Relaxed crystal structures

K3VO4 (I-42m), no spin, relaxed in r2SCAN:
{"group": "I-42m", "cell": {"a": 6.516, "c": 6.974}, "sites": [["V", "2a", 0, 0, 0], ["K", "2b", 0, 0, 0.5], ["K", "4d", 0, 0.5, 0.25], ["O", "8i", 0.1526, 0.1526, 0.1416]]}
